Relaxed structures: MgSe/AlP0.375Sb0.625 on AlAs0.625Sb0.375(110)

Each layer is strained to the substrate's lattice, and an alloy is one quasirandom cell.

Bulk MgSe, strained in its (110) plane (MgSe), relaxed in r2SCAN+rVV10:
{"group": "Imm2", "cell": {"a": 4.139, "b": 4.248, "c": 5.853}, "sites": [["Mg", "2a", 0, 0, 0.0022], ["Se", "2b", 0, 0.5, 0.2478]]}

Bulk AlP0.375Sb0.625, strained in its (110) plane (AlP0.375Sb0.625), relaxed in r2SCAN+rVV10:
{"group": "Pm", "cell": {"a": 8.382, "b": 8.277, "c": 11.706, "beta": 90.0}, "sites": [["Al", "1a", 0.1251, 0, 0.7309], ["Al", "1a", 0.1483, 0, 0.2355], ["Al", "1a", 0.6053, 0, 0.2408], ["Al", "1a", 0.6216, 0, 0.75], ["Al", "1b", 0.1246, 0.5, 0.2499], ["Al", "1b", 0.1467, 0.5, 0.7423], ["Al", "1b", 0.6074, 0.5, 0.761], ["Al", "1b", 0.6248, 0.5, 0.2566], ["Al", "2c", 0.3782, 0.2489, 0.5245], ["Al", "2c", 0.3932, 0.2312, 0.9948], ["Al", "2c", 0.8534, 0.2486, 0.9814], ["Al", "2c", 0.8732, 0.2276, 0.5113], ["P", "1a", 0.3796, 0, 0.6334], ["P", "1a", 0.3826, 0, 0.1163], ["P", "1a", 0.8686, 0, 0.6348], ["P", "1b", 0.3837, 0.5, 0.6326], ["P", "2c", 0.6169, 0.2445, 0.8667], ["Sb", "1a", 0.8713, 0, 0.1194], ["Sb", "1b", 0.3804, 0.5, 0.1183], ["Sb", "1b", 0.8687, 0.5, 0.1177], ["Sb", "1b", 0.8709, 0.5, 0.6316], ["Sb", "2c", 0.1292, 0.2444, 0.8706], ["Sb", "2c", 0.1317, 0.243, 0.3823], ["Sb", "2c", 0.6192, 0.2424, 0.383]]}

A superlattice of the two layers (32 Al, 32 Mg, 12 P, 20 Sb and 32 Se atoms), relaxed in r2SCAN:
128
Lattice="8.2774 0 0 0 11.706 0 0 0 33.7571" pbc="T T T"
Se 2.069 4.278 1.033
Se 6.208 4.283 1.001
Se 2.069 10.101 0.976
Mg 0.011 5.792 1.147
Mg 4.128 5.792 1.147
Se 6.208 10.089 1.089
Mg 0.001 11.617 1.09
Mg 4.138 11.617 1.09
Mg 2.069 2.775 3.147
Mg 6.208 2.788 3.129
Mg 2.069 8.647 3.139
Se 4.142 1.3 3.234
Se 8.274 1.3 3.234
Mg 6.208 8.636 3.222
Se 0.004 7.169 3.285
Se 4.135 7.169 3.285
Se 2.069 4.201 5.295
Se 6.208 4.21 5.276
Se 2.069 10.079 5.278
Se 6.208 10.089 5.33
Mg 0.004 5.698 5.365
Mg 4.135 5.698 5.365
Mg 0.003 11.575 5.352
Mg 4.136 11.575 5.352
Mg 2.069 2.792 7.44
Mg 6.208 2.787 7.412
Mg 2.069 8.648 7.413
Mg 6.208 8.64 7.443
Se 0.002 1.3 7.47
Se 4.137 1.3 7.47
Se 0.003 7.147 7.468
Se 4.136 7.147 7.468
Se 6.208 4.214 9.538
Se 2.069 10.081 9.54
Se 2.069 4.204 9.582
Mg 0.003 5.706 9.582
Mg 4.136 5.706 9.582
Se 6.208 10.086 9.556
Mg 0.002 11.573 9.595
Mg 4.137 11.573 9.595
Mg 6.208 2.764 11.645
Se 4.14 1.27 11.743
Se 8.276 1.27 11.743
Mg 2.069 2.762 11.707
Se 0 7.16 11.689
Se 4.138 7.16 11.689
Mg 2.069 8.65 11.658
Mg 6.208 8.654 11.669
Se 6.208 4.24 13.722
Se 2.069 4.217 13.81
Mg 0.011 5.699 13.785
Mg 4.127 5.699 13.785
Se 2.069 10.059 13.791
Se 6.208 10.057 13.805
Mg 0.007 11.551 13.891
Mg 4.131 11.551 13.891
Mg 6.208 2.819 15.84
Se 0.038 7.103 15.949
Se 4.1 7.103 15.949
Mg 6.208 8.629 15.941
Se 0.045 1.399 15.974
Se 4.094 1.399 15.974
Mg 2.069 8.696 15.954
Mg 2.069 2.973 16.06
Al 0.155 5.775 18.03
Al 3.983 5.775 18.03
Sb 6.208 10.465 18.004
P 2.069 4.389 18.145
Sb 6.208 4.363 18.091
Sb 2.069 10.448 18.105
Al 0.005 0.322 18.214
Al 4.134 0.322 18.214
Sb 0.059 7.386 20.096
Sb 4.08 7.386 20.096
Al 6.208 8.889 20.09
P 0.045 1.712 20.171
P 4.094 1.712 20.171
Al 2.069 3.091 20.193
Al 6.208 2.951 20.321
Al 2.069 9.055 20.325
Al 0.154 0.206 22.049
Al 3.985 0.206 22.049
P 2.069 4.464 22.195
P 6.208 4.464 22.178
Al 0.005 5.74 22.151
Al 4.134 5.74 22.151
P 2.069 10.493 22.197
Sb 6.208 10.463 22.174
Al 6.208 3.178 24.16
Sb 0.055 7.391 24.234
Sb 4.083 7.391 24.234
Al 2.069 9.105 24.155
Sb 0.045 1.668 24.26
Sb 4.093 1.668 24.26
Al 2.069 3.307 24.311
Al 6.208 8.94 24.33
P 2.069 4.44 26.449
Al 0.184 5.884 26.407
Al 3.954 5.884 26.407
Sb 6.208 4.477 26.47
Sb 2.069 10.461 26.476
Sb 6.208 10.475 26.488
Al 0.009 0.371 26.572
Al 4.13 0.371 26.572
P 0.046 1.724 28.543
P 4.093 1.724 28.543
Al 2.069 3.092 28.51
Al 6.208 8.847 28.543
Sb 0.067 7.37 28.55
Sb 4.072 7.37 28.55
Al 6.208 2.961 28.678
Al 2.069 9.043 28.714
Al 0.148 0.237 30.417
Al 3.991 0.237 30.417
P 2.069 4.452 30.541
P 6.208 4.447 30.591
Al 0.002 5.734 30.592
Al 4.136 5.734 30.592
P 2.069 10.515 30.58
Sb 6.208 10.492 30.581
Al 2.069 9.023 32.482
Al 6.208 3.117 32.552
Al 2.069 3.162 32.553
Sb 0.023 1.586 32.669
Sb 4.116 1.586 32.669
Sb 0.043 7.374 32.668
Sb 4.096 7.374 32.668
Al 6.208 8.892 32.681
